Tetragonal K2MgPbTe4 from first principles

This crystal was modelled from K2MgSnTe4 (I-42m; itself a constructed crystal) by replacing Sn by Pb.

Method
HSE06: hybrid DFT (our DFT code), gave the structure
r2SCAN: meta-GGA DFT (our DFT code), relaxed for itself
PET-OMAD-S: machine-learned potential, relaxed for itself
SCAN: meta-GGA DFT (GPAW), at the HSE06 geometry

Computing times, on virtual CPUs of a shared AMD EPYC server
Method | k-points | One run
HSE06 (our DFT code) | 4×4×4 | 2.5 min on 2 CPUs
r2SCAN (our DFT code) | 4×4×4 | 97 s on 1 CPU
SCAN (GPAW) | 4×4×4 | not given
B3PW91 (VASP) | 2×2×2 | not given
PET-OMAD-S | n/a | under 1 s on 1 CPU
One run is the wall time to compute the 8-atom cell from scratch, at fixed geometry with those k-points, plus any analysis of its bands, orbitals and charges, which differs between methods. Semilocal runs correct the energies, forces and stresses of B3PW91 (VASP) for a coarse k-mesh, and a single run's time leaves them out.

Spin-orbit coupling is left out of the properties listed below, though the crystal holds Pb and Te.

Properties
Property | Method and value
Band gap (eV) | HSE06 gives 0.84, r2SCAN gives 0.38, SCAN gives 0.44
Formation energy (eV/atom) | HSE06 gives −0.788, r2SCAN gives −0.847, PET-OMAD-S gives −0.657
Volume per atom (Å³) | HSE06 gives 35.39, r2SCAN gives 35.29, PET-OMAD-S gives 33.29
Bulk modulus (GPa) | PET-OMAD-S gives 17
Harmonic-mean electron mass (m_e) | r2SCAN gives 0.312
Harmonic-mean hole mass (m_e) | r2SCAN gives 0.65
Shear modulus (GPa) | PET-OMAD-S gives 9

The hybrid B3PW91 in the program VASP disagrees on the band gap, giving 1.22 eV. Local-orbital PBEsol in the program SIESTA disagrees on the band gap, giving 0.00 eV.

Stability
At 0 K, HSE06 finds no imaginary vibration at the zone centre.

Structure
The crystal is tetragonal (I-42m). Its primitive cell in POSCAR format:
K2MgPbTe4
1.0
-4.3802 4.3802 3.6888
4.3802 -4.3802 3.6888
4.3802 4.3802 -3.6888
Mg K Pb Te
1 2 1 4
Direct
0 0 0
0 0.5 0.5
0.5 0 0.5
0.5 0.5 0
0.4254 0.0747 0
0.9253 0.9253 0.3507
0.0747 0.4254 0
0.5746 0.5746 0.6493

Mg has 4 Te at 2.85 Å.